Relaxed structures from a DFT study of N at the coincidence interface of Mo(110) with β-Si3N4(0001)

They can include metastable forms and reference structures, such as a clean host or a free molecule. Learned potentials proposed many of the starting structures, and made any amorphous part.

A periodic cell (Mo128N), relaxed in r2SCAN:
129
Lattice="12.6031 0 0 0 12.6031 0 0 0 12.6031" pbc="T T T"
N 1.574 0.005 0.001
Mo 6.38 0.005 -0.001
Mo 9.371 0.005 0.002
Mo 12.25 0.004 0.004
Mo 3.172 3.165 0
Mo 6.312 3.166 0
Mo 9.439 3.167 0.001
Mo 12.579 3.166 0.001
Mo 0.002 6.307 0.001
Mo 3.146 6.306 0
Mo 6.3 6.306 0
Mo 9.451 6.307 0
Mo 3.172 9.447 0
Mo 6.312 9.447 -0.001
Mo 9.44 9.447 0.001
Mo 12.58 9.448 0.001
Mo 1.574 1.552 1.547
Mo 1.573 11.062 1.545
Mo 4.766 1.606 1.601
Mo 7.876 1.591 1.587
Mo 10.986 1.607 1.603
Mo 1.575 4.721 1.572
Mo 4.726 4.738 1.578
Mo 7.875 4.738 1.58
Mo 11.026 4.739 1.579
Mo 1.574 7.893 1.572
Mo 4.726 7.875 1.577
Mo 7.876 7.875 1.58
Mo 11.026 7.876 1.58
Mo 4.764 11.007 1.601
Mo 7.875 11.022 1.587
Mo 10.985 11.008 1.603
Mo 3.143 3.155 3.15
Mo 3.144 9.458 3.15
Mo 3.172 0.005 3.159
Mo 6.312 0.005 3.161
Mo 9.438 0.005 3.162
Mo 12.579 0.005 3.161
Mo 0.004 3.156 3.151
Mo 6.301 3.168 3.162
Mo 9.449 3.168 3.163
Mo 0.002 6.307 3.152
Mo 3.146 6.307 3.151
Mo 6.298 6.307 3.153
Mo 9.453 6.307 3.153
Mo 6.302 9.446 3.162
Mo 9.449 9.446 3.163
Mo 0.006 9.457 3.151
Mo 1.575 1.578 4.716
Mo 4.726 1.583 4.733
Mo 7.876 1.584 4.734
Mo 11.027 1.583 4.734
Mo 1.574 4.73 4.725
Mo 4.725 4.732 4.728
Mo 7.876 4.732 4.727
Mo 11.027 4.733 4.729
Mo 1.574 7.883 4.725
Mo 4.724 7.881 4.728
Mo 7.875 7.881 4.727
Mo 11.027 7.88 4.729
Mo 1.575 11.035 4.716
Mo 4.725 11.03 4.733
Mo 7.875 11.029 4.733
Mo 11.027 11.031 4.734
Mo 0.003 0.005 6.303
Mo 3.146 0.005 6.301
Mo 6.3 0.005 6.301
Mo 9.451 0.005 6.302
Mo 0.001 3.156 6.303
Mo 3.146 3.156 6.302
Mo 6.298 3.158 6.302
Mo 9.453 3.158 6.302
Mo 0.002 6.307 6.303
Mo 3.147 6.306 6.301
Mo 6.295 6.306 6.302
Mo 9.457 6.306 6.302
Mo 0.002 9.456 6.302
Mo 3.147 9.456 6.301
Mo 6.299 9.455 6.302
Mo 9.453 9.455 6.302
Mo 1.573 1.577 7.888
Mo 4.725 1.581 7.87
Mo 7.876 1.584 7.87
Mo 11.026 1.583 7.871
Mo 1.575 4.73 7.879
Mo 4.724 4.732 7.875
Mo 7.876 4.731 7.877
Mo 11.027 4.732 7.876
Mo 1.574 7.882 7.879
Mo 4.724 7.88 7.875
Mo 7.875 7.881 7.876
Mo 11.027 7.881 7.876
Mo 1.574 11.035 7.887
Mo 4.725 11.03 7.869
Mo 7.876 11.028 7.87
Mo 11.026 11.03 7.87
Mo 3.173 0.005 9.443
Mo 6.313 0.005 9.441
Mo 9.439 0.005 9.442
Mo 12.579 0.005 9.445
Mo 6.302 3.167 9.44
Mo 9.449 3.167 9.441
Mo 6.302 9.445 9.44
Mo 9.45 9.445 9.441
Mo 0.004 3.155 9.454
Mo 3.143 3.156 9.453
Mo 0.002 6.306 9.453
Mo 3.147 6.306 9.452
Mo 6.298 6.306 9.451
Mo 9.454 6.306 9.451
Mo 0.006 9.458 9.454
Mo 3.144 9.457 9.453
Mo 4.767 1.605 11.001
Mo 7.877 1.591 11.016
Mo 10.987 1.606 11.003
Mo 1.574 4.72 11.031
Mo 4.725 4.737 11.024
Mo 7.875 4.737 11.024
Mo 11.026 4.738 11.026
Mo 1.573 7.891 11.032
Mo 4.725 7.874 11.024
Mo 7.876 7.875 11.024
Mo 11.026 7.874 11.026
Mo 4.765 11.006 11
Mo 7.876 11.022 11.016
Mo 10.985 11.006 11.002
Mo 1.576 1.55 11.059
Mo 1.574 11.06 11.057
Mo 3.502 0.006 12.6

A periodic cell (Mo90N65Si48), relaxed in r2SCAN with the first 43 atoms held:
203
Lattice="0 7.7175 0 -13.6428 0 0 -1.589 -1.1952 25.0863" pbc="T T T"
Mo -8.42 0.877 0.298
Mo -11.044 1.123 0.42
Mo -5.679 1.087 0.377
Mo -12.134 3.573 0.398
Mo -6.43 3.648 0.365
Mo -1.152 3.65 0.389
Mo -9.145 3.692 0.401
Mo -12.894 6.326 0.419
Mo -1.97 6.362 0.403
Mo -0.095 1.065 0.539
Mo -3.803 3.901 0.468
Mo -4.747 6.328 0.488
Mo -2.956 1.171 0.599
Mo -10.226 6.048 0.669
Mo -7.429 6.262 0.733
N -11.529 1.501 22.033
N -2.222 1.028 22.066
N -6.637 1.457 22.091
Si -14.833 2.458 22.116
N -9.056 4.964 22.099
N -4.761 5.199 22.065
N -13.46 5.405 22.12
Si -10.848 -0.092 22.189
Si -8.401 1.648 22.213
Si -4.013 3.615 22.18
N -2.261 3.849 22.215
Si -1.586 5.47 22.223
Si -7.99 6.339 22.232
N -9.079 0.025 22.329
N -4.514 -0.034 23.431
Si -12.052 2.371 23.426
N -13.751 2.521 23.428
Si -2.784 0.249 23.51
Si -5.623 1.343 23.496
Si -12.49 5.491 23.542
Si -5.175 6.053 23.508
N -11.491 -0.788 23.635
N -8.998 2.539 23.582
N -4.45 2.666 23.573
N -11.335 4.028 23.596
Si -9.538 4.213 23.588
N -6.906 6.341 23.62
N -2.11 6.243 23.74
Mo -10.152 2.361 2.573
Mo -7.408 2.405 2.594
Mo -1.966 2.449 2.65
Mo -0.164 4.98 2.597
Mo -11.978 7.52 2.638
Mo -6.496 -0.101 2.71
Mo -12.899 2.395 2.691
Mo -4.698 2.444 2.667
Mo -11.079 4.912 2.68
Mo -8.31 4.929 2.739
Mo -5.591 4.972 2.714
Mo -2.875 5.016 2.669
Mo -1.065 7.541 2.665
Mo -9.246 7.553 2.674
Mo -3.805 7.559 2.673
Mo -13.791 1.122 4.881
Mo -11.066 1.109 4.888
Mo -8.348 1.12 4.871
Mo -5.597 1.132 4.873
Mo -2.867 1.125 4.894
Mo -11.983 3.673 4.887
Mo -9.249 3.672 4.876
Mo -6.509 3.686 4.896
Mo -3.766 3.703 4.892
Mo -1.055 3.704 4.895
Mo -12.884 6.257 4.878
Mo -10.168 6.26 4.888
Mo -7.427 6.267 4.903
Mo -4.698 6.265 4.9
Mo -1.958 6.27 4.895
Mo -11.975 -0.167 7.116
Mo -9.245 -0.156 7.098
Mo -6.507 -0.151 7.109
Mo -3.757 -0.154 7.108
Mo -1.049 -0.154 7.121
Mo -12.882 2.412 7.12
Mo -10.151 2.401 7.094
Mo -7.413 2.428 7.085
Mo -4.674 2.431 7.091
Mo -1.955 2.423 7.116
Mo -13.787 4.981 7.137
Mo -11.073 4.972 7.103
Mo -8.346 4.988 7.094
Mo -5.576 4.995 7.117
Mo -2.858 5.003 7.131
Mo -5.575 1.127 9.244
Mo -11.054 1.124 9.323
Mo -8.304 1.132 9.317
Mo -2.867 1.121 9.338
Mo -9.255 3.665 9.294
Mo -6.525 3.741 9.275
Mo -3.751 3.736 9.346
Mo -10.148 6.232 9.346
Mo -12.87 6.262 9.325
Mo -7.419 6.268 9.281
Mo -13.808 1.177 9.361
Mo -11.947 3.665 9.373
Mo -1.062 3.721 9.384
Mo -4.707 6.275 9.374
Mo -1.97 6.294 9.393
Mo -4.713 2.517 11.325
Mo -9.089 -0.209 11.391
Mo -12.014 -0.124 11.46
Mo -6.297 0.117 11.519
Mo -7.394 2.454 11.482
Mo -8.425 4.747 11.521
Mo -13.603 4.988 11.494
Mo -1.028 -0.158 11.552
Mo -10.186 2.307 11.595
Mo -12.891 2.38 11.583
Mo -10.981 5.023 11.58
Mo -2.876 5.029 11.646
Mo -5.662 5.106 11.564
Mo -3.731 -0.041 11.661
Mo -2.068 2.311 11.716
N -7.298 6.291 12.349
N -2.374 0.691 13.128
N -11.564 1.403 13.326
N -2.373 3.685 13.355
N -6.797 1.387 13.456
Si -4.129 3.557 13.49
N -4.708 5.212 13.496
Si -1.366 6.106 13.469
Si -10.912 -0.322 13.562
Si -8.534 1.59 13.582
Si -14.322 3.362 13.596
N -9.185 4.94 13.58
N -9.179 -0.052 13.661
N -13.676 5.009 13.79
Si -8.136 6.275 13.807
N -4.627 0.026 14.751
Si -2.869 0.261 14.798
Si -5.716 1.42 14.836
Si -12.069 2.202 14.848
N -11.399 3.827 14.87
Si -9.655 4.034 14.946
Si -5.265 6.104 14.882
N -8.949 2.445 15.032
N -13.807 2.452 14.968
N -4.622 2.786 14.965
Si -12.456 5.206 15.017
N -2.054 6.444 14.998
N -11.459 6.644 15.023
N -7.029 6.246 15.095
N -2.345 1.086 16.282
N -11.613 1.38 16.334
Si -1.244 2.452 16.329
N -2.283 3.881 16.283
Si -10.874 -0.213 16.43
N -9.112 -0.033 16.428
N -6.643 1.435 16.353
Si -8.399 1.59 16.432
Si -4.051 3.671 16.355
N -9.137 4.877 16.412
N -13.447 5.297 16.45
N -4.772 5.281 16.355
Si -1.566 5.491 16.378
Si -8.055 6.268 16.496
Si -2.821 0.213 17.745
N -4.578 0.015 17.75
Si -5.625 1.434 17.775
Si -12.129 2.254 17.761
N -13.897 2.401 17.775
N -4.558 2.841 17.804
N -11.408 3.864 17.81
Si -9.644 4.045 17.846
Si -5.28 6.116 17.799
N -2.06 6.337 17.821
N -8.884 2.454 17.864
Si -12.449 5.288 17.865
N -7.048 6.268 17.896
N -11.38 6.692 17.877
N -2.295 1.031 19.203
N -11.614 1.429 19.211
N -6.606 1.462 19.233
Si -1.236 2.443 19.218
N -2.277 3.865 19.239
N -4.79 5.261 19.235
Si -10.85 -0.16 19.296
N -9.09 0.013 19.336
Si -8.369 1.623 19.302
Si -4.035 3.667 19.253
N -9.112 4.9 19.271
N -13.443 5.34 19.291
Si -1.572 5.481 19.278
Si -8.046 6.307 19.329
Si -2.803 0.191 20.649
Si -12.108 2.316 20.624
N -13.871 2.446 20.639
N -4.564 0.003 20.68
Si -5.609 1.427 20.665
N -8.869 2.478 20.734
N -4.523 2.811 20.692
N -11.389 3.926 20.719
Si -9.614 4.081 20.717
Si -12.433 5.348 20.71
Si -5.277 6.104 20.675
N -7.035 6.307 20.746
N -2.078 6.305 20.733
N -11.364 -0.969 20.751

A periodic cell (Mo90N65Si48), relaxed in r2SCAN with the first 43 atoms held:
203
Lattice="0 7.7175 0 -13.6428 0 0 -1.589 -1.1952 25.0863" pbc="T T T"
Mo -8.42 0.877 0.298
Mo -11.044 1.123 0.42
Mo -5.679 1.087 0.377
Mo -12.134 3.573 0.398
Mo -6.43 3.648 0.365
Mo -1.152 3.65 0.389
Mo -9.145 3.692 0.401
Mo -12.894 6.326 0.419
Mo -1.97 6.362 0.403
Mo -0.095 1.065 0.539
Mo -3.803 3.901 0.468
Mo -4.747 6.328 0.488
Mo -2.956 1.171 0.599
Mo -10.226 6.048 0.669
Mo -7.429 6.262 0.733
N -11.529 1.501 22.033
N -2.222 1.028 22.066
N -6.637 1.457 22.091
Si -14.833 2.458 22.116
N -9.056 4.964 22.099
N -4.761 5.199 22.065
N -13.46 5.405 22.12
Si -10.848 -0.092 22.189
Si -8.401 1.648 22.213
Si -4.013 3.615 22.18
N -2.261 3.849 22.215
Si -1.586 5.47 22.223
Si -7.99 6.339 22.232
N -9.079 0.025 22.329
N -4.514 -0.034 23.431
Si -12.052 2.371 23.426
N -13.751 2.521 23.428
Si -2.784 0.249 23.51
Si -5.623 1.343 23.496
Si -12.49 5.491 23.542
Si -5.175 6.053 23.508
N -11.491 -0.788 23.635
N -8.998 2.539 23.582
N -4.45 2.666 23.573
N -11.335 4.028 23.596
Si -9.538 4.213 23.588
N -6.906 6.341 23.62
N -2.11 6.243 23.74
Mo -10.153 2.355 2.576
Mo -7.411 2.399 2.601
Mo -0.166 4.973 2.602
Mo -11.981 7.515 2.642
Mo -6.501 -0.107 2.717
Mo -12.901 2.39 2.699
Mo -4.702 2.436 2.67
Mo -1.97 2.444 2.654
Mo -11.077 4.908 2.686
Mo -8.311 4.923 2.743
Mo -5.595 4.967 2.721
Mo -2.88 5.008 2.674
Mo -9.249 7.546 2.683
Mo -1.068 7.534 2.671
Mo -3.808 7.553 2.679
Mo -13.799 1.111 4.884
Mo -11.064 1.101 4.899
Mo -8.353 1.114 4.884
Mo -5.604 1.119 4.885
Mo -2.876 1.115 4.898
Mo -11.985 3.663 4.894
Mo -9.252 3.664 4.892
Mo -6.511 3.676 4.904
Mo -3.775 3.69 4.901
Mo -1.059 3.693 4.905
Mo -12.883 6.245 4.887
Mo -10.166 6.249 4.895
Mo -7.431 6.257 4.916
Mo -4.703 6.255 4.908
Mo -1.967 6.257 4.906
Mo -11.98 -0.176 7.107
Mo -9.243 -0.172 7.113
Mo -6.511 -0.173 7.131
Mo -3.779 -0.174 7.128
Mo -1.065 -0.178 7.113
Mo -12.886 2.396 7.122
Mo -10.163 2.405 7.122
Mo -7.418 2.408 7.112
Mo -4.683 2.401 7.111
Mo -1.973 2.4 7.122
Mo -13.79 4.958 7.144
Mo -11.07 4.967 7.126
Mo -8.343 4.973 7.112
Mo -5.588 4.975 7.131
Mo -2.873 4.978 7.143
Mo -5.617 1.049 9.305
Mo -13.831 1.145 9.331
Mo -11.056 1.113 9.324
Mo -8.318 1.13 9.308
Mo -9.218 3.696 9.343
Mo -6.508 3.688 9.279
Mo -7.401 6.238 9.349
Mo -12.893 6.281 9.321
Mo -2.898 1.081 9.357
Mo -3.781 3.689 9.372
Mo -1.089 3.686 9.382
Mo -10.149 6.234 9.364
Mo -4.716 6.24 9.41
Mo -1.997 6.253 9.398
Mo -11.955 3.676 9.453
Mo -9.139 -0.098 11.387
Mo -4.747 2.417 11.37
Mo -13.57 4.942 11.429
Mo -12.022 -0.186 11.459
Mo -7.364 2.426 11.483
Mo -8.203 4.841 11.539
Mo -1.105 -0.219 11.556
Mo -6.482 -0.088 11.631
Mo -13.096 2.151 11.622
Mo -10.254 2.368 11.563
N -11.85 3.741 11.587
Mo -2.851 4.98 11.645
Mo -3.804 -0.066 11.728
Mo -2.074 2.285 11.729
Mo -5.622 5.015 11.651
Mo -10.731 5.314 11.867
N -2.398 0.666 13.121
N -6.771 1.331 13.445
N -11.558 1.382 13.399
N -2.378 3.651 13.369
Si -4.121 3.518 13.508
N -9.197 5.057 13.506
N -4.677 5.183 13.511
Si -1.331 6.052 13.453
Si -10.877 -0.274 13.607
Si -8.507 1.633 13.556
Si -14.334 3.328 13.614
Si -8.006 6.367 13.559
N -9.147 0.005 13.659
N -13.645 4.957 13.768
N -4.602 0.003 14.733
Si -2.841 0.232 14.797
Si -5.697 1.392 14.838
N -11.362 3.849 14.843
Si -12.043 2.219 14.872
Si -9.619 4.095 14.9
Si -5.261 6.092 14.869
N -13.786 2.457 14.996
N -8.893 2.51 14.996
N -4.618 2.765 14.98
Si -12.439 5.211 15.011
N -7.019 6.26 14.985
N -2.023 6.418 14.983
N -11.454 6.659 15.042
N -2.328 1.07 16.278
N -6.631 1.424 16.344
Si -1.233 2.445 16.341
N -2.278 3.871 16.288
N -4.779 5.272 16.346
Si -10.862 -0.195 16.438
N -9.104 0.003 16.397
N -11.586 1.404 16.354
Si -8.386 1.62 16.406
Si -4.048 3.665 16.36
N -9.124 4.912 16.375
N -13.435 5.294 16.444
Si -1.554 5.481 16.377
Si -8.046 6.304 16.407
N -4.571 0.011 17.741
Si -2.813 0.206 17.744
Si -5.619 1.429 17.772
Si -12.115 2.271 17.773
N -13.887 2.404 17.787
N -8.864 2.48 17.842
N -4.553 2.837 17.807
N -11.394 3.881 17.8
Si -9.628 4.071 17.817
Si -5.287 6.116 17.786
N -7.052 6.284 17.841
N -2.054 6.329 17.816
Si -12.438 5.3 17.862
N -11.372 6.706 17.88
N -2.29 1.028 19.201
N -11.604 1.442 19.218
N -6.602 1.463 19.227
Si -1.233 2.443 19.223
N -2.276 3.865 19.241
N -4.799 5.261 19.226
Si -10.843 -0.149 19.298
N -9.085 0.027 19.319
Si -8.365 1.637 19.287
Si -4.036 3.669 19.254
N -9.104 4.912 19.254
N -13.437 5.345 19.287
Si -1.568 5.479 19.277
Si -8.039 6.32 19.295
Si -2.802 0.19 20.649
Si -12.103 2.323 20.628
N -13.869 2.449 20.643
N -11.36 -0.964 20.749
N -4.564 0.002 20.677
Si -5.609 1.427 20.663
N -8.863 2.484 20.727
N -4.524 2.812 20.692
N -11.384 3.933 20.716
Si -9.606 4.089 20.705
Si -12.43 5.353 20.709
Si -5.281 6.104 20.671
N -7.039 6.311 20.73
N -2.077 6.305 20.731

A periodic cell (Mo90N65Si48), relaxed in r2SCAN with the first 43 atoms held:
203
Lattice="0 7.7175 0 -13.6428 0 0 -1.589 -1.1952 25.0863" pbc="T T T"
Mo -8.42 0.877 0.298
Mo -11.044 1.123 0.42
Mo -5.679 1.087 0.377
Mo -12.134 3.573 0.398
Mo -6.43 3.648 0.365
Mo -1.152 3.65 0.389
Mo -9.145 3.692 0.401
Mo -12.894 6.326 0.419
Mo -1.97 6.362 0.403
Mo -0.095 1.065 0.539
Mo -3.803 3.901 0.468
Mo -4.747 6.328 0.488
Mo -2.956 1.171 0.599
Mo -10.226 6.048 0.669
Mo -7.429 6.262 0.733
N -11.529 1.501 22.033
N -2.222 1.028 22.066
N -6.637 1.457 22.091
Si -14.833 2.458 22.116
N -9.056 4.964 22.099
N -4.761 5.199 22.065
N -13.46 5.405 22.12
Si -10.848 -0.092 22.189
Si -8.401 1.648 22.213
Si -4.013 3.615 22.18
N -2.261 3.849 22.215
Si -1.586 5.47 22.223
Si -7.99 6.339 22.232
N -9.079 0.025 22.329
N -4.514 -0.034 23.431
Si -12.052 2.371 23.426
N -13.751 2.521 23.428
Si -2.784 0.249 23.51
Si -5.623 1.343 23.496
Si -12.49 5.491 23.542
Si -5.175 6.053 23.508
N -11.491 -0.788 23.635
N -8.998 2.539 23.582
N -4.45 2.666 23.573
N -11.335 4.028 23.596
Si -9.538 4.213 23.588
N -6.906 6.341 23.62
N -2.11 6.243 23.74
Mo -10.162 2.347 2.572
Mo -7.419 2.389 2.596
Mo -1.982 2.438 2.649
Mo -0.179 4.966 2.594
Mo -11.991 7.507 2.635
Mo -6.51 -0.116 2.715
Mo -12.913 2.383 2.689
Mo -4.714 2.429 2.668
Mo -11.09 4.9 2.674
Mo -8.32 4.913 2.738
Mo -5.605 4.956 2.715
Mo -2.895 5.002 2.671
Mo -9.257 7.537 2.677
Mo -3.82 7.546 2.671
Mo -1.082 7.528 2.662
Mo -13.826 1.1 4.871
Mo -11.089 1.081 4.876
Mo -8.369 1.09 4.875
Mo -5.621 1.102 4.878
Mo -2.901 1.101 4.894
Mo -12.009 3.649 4.876
Mo -9.269 3.646 4.876
Mo -6.53 3.655 4.901
Mo -3.798 3.676 4.894
Mo -1.09 3.684 4.887
Mo -12.91 6.232 4.872
Mo -10.187 6.23 4.882
Mo -7.448 6.234 4.908
Mo -4.725 6.235 4.905
Mo -1.991 6.247 4.891
Mo -12.016 -0.206 7.089
Mo -9.273 -0.21 7.089
Mo -6.537 -0.211 7.125
Mo -3.801 -0.2 7.117
Mo -1.099 -0.189 7.11
Mo -12.931 2.383 7.091
Mo -10.191 2.367 7.077
Mo -7.444 2.375 7.095
Mo -4.718 2.381 7.113
Mo -2.009 2.388 7.115
Mo -13.839 4.95 7.119
Mo -11.103 4.935 7.1
Mo -8.369 4.939 7.099
Mo -5.617 4.95 7.13
Mo -2.908 4.965 7.138
Mo -11.133 1.084 9.249
Mo -5.627 0.996 9.266
Mo -13.871 1.14 9.329
Mo -8.375 1.069 9.279
Mo -2.922 1.058 9.349
Mo -9.277 3.639 9.31
Mo -12.016 3.651 9.326
Mo -6.552 3.673 9.294
Mo -12.932 6.24 9.296
Mo -10.193 6.188 9.327
Mo -3.808 3.663 9.376
Mo -1.117 3.682 9.358
Mo -7.467 6.193 9.352
Mo -4.755 6.205 9.424
Mo -2.035 6.244 9.399
Mo -12.053 -0.155 11.429
Mo -9.229 -0.168 11.358
Mo -10.367 2.332 11.436
Mo -7.308 2.292 11.356
Mo -4.738 2.378 11.368
Mo -1.075 -0.193 11.515
Mo -13.642 4.966 11.478
Mo -11.103 5.07 11.526
Mo -6.507 -0.167 11.626
Mo -12.981 2.339 11.568
Mo -5.701 5.021 11.642
Mo -2.093 2.25 11.73
Mo -8.429 4.763 11.685
Mo -2.891 4.978 11.656
Mo -3.818 -0.091 11.756
N -8.805 2.866 12.544
N -2.358 0.649 13.132
N -11.604 1.445 13.352
N -2.374 3.631 13.36
N -6.752 1.315 13.497
Si -4.12 3.505 13.506
N -4.687 5.17 13.501
Si -1.358 6.106 13.457
Si -10.899 -0.215 13.552
N -9.165 0.126 13.595
Si -14.318 3.362 13.595
N -9.143 5.148 13.631
Si -8.013 6.46 13.595
Si -8.419 1.705 13.734
N -13.666 5.011 13.777
N -4.576 0.006 14.738
Si -2.826 0.249 14.812
N -11.35 3.883 14.838
Si -5.675 1.384 14.869
Si -12.044 2.255 14.855
Si -5.25 6.098 14.867
N -13.783 2.491 14.984
N -4.603 2.764 14.992
Si -9.605 4.14 14.95
Si -12.428 5.249 14.992
N -7.001 6.322 15.009
N -2.025 6.435 14.997
N -11.438 6.699 14.999
N -8.883 2.545 15.13
N -2.311 1.087 16.285
N -11.582 1.427 16.337
Si -1.221 2.466 16.336
N -2.268 3.888 16.291
N -4.776 5.277 16.348
Si -10.853 -0.171 16.415
N -9.09 0.022 16.404
N -6.613 1.43 16.379
Si -4.036 3.673 16.366
N -9.117 4.946 16.427
N -13.417 5.32 16.433
Si -1.538 5.492 16.377
Si -8.03 6.325 16.43
Si -8.366 1.633 16.487
N -4.552 0.017 17.749
Si -2.796 0.215 17.747
Si -5.599 1.436 17.794
Si -12.105 2.284 17.766
N -13.877 2.42 17.783
N -4.536 2.844 17.816
N -11.383 3.894 17.805
Si -9.619 4.086 17.846
Si -5.274 6.124 17.792
N -2.039 6.339 17.817
N -8.854 2.495 17.9
Si -12.426 5.316 17.854
N -7.038 6.297 17.861
N -11.364 6.725 17.862
N -2.278 1.035 19.204
N -11.598 1.45 19.212
N -6.59 1.466 19.243
Si -1.222 2.451 19.221
N -2.265 3.872 19.244
N -4.788 5.266 19.23
Si -10.838 -0.141 19.291
N -9.076 0.033 19.329
Si -8.353 1.641 19.32
Si -4.023 3.676 19.259
N -9.101 4.926 19.278
N -13.427 5.354 19.281
Si -1.556 5.486 19.276
Si -8.031 6.328 19.308
Si -2.795 0.192 20.648
Si -12.1 2.325 20.627
N -13.864 2.452 20.644
N -11.359 -0.959 20.744
N -4.555 0.005 20.681
Si -5.599 1.428 20.672
N -8.862 2.49 20.744
N -4.516 2.814 20.695
N -11.382 3.935 20.719
Si -9.607 4.092 20.714
Si -12.427 5.357 20.707
Si -5.275 6.108 20.673
N -7.032 6.316 20.739
N -2.07 6.307 20.731
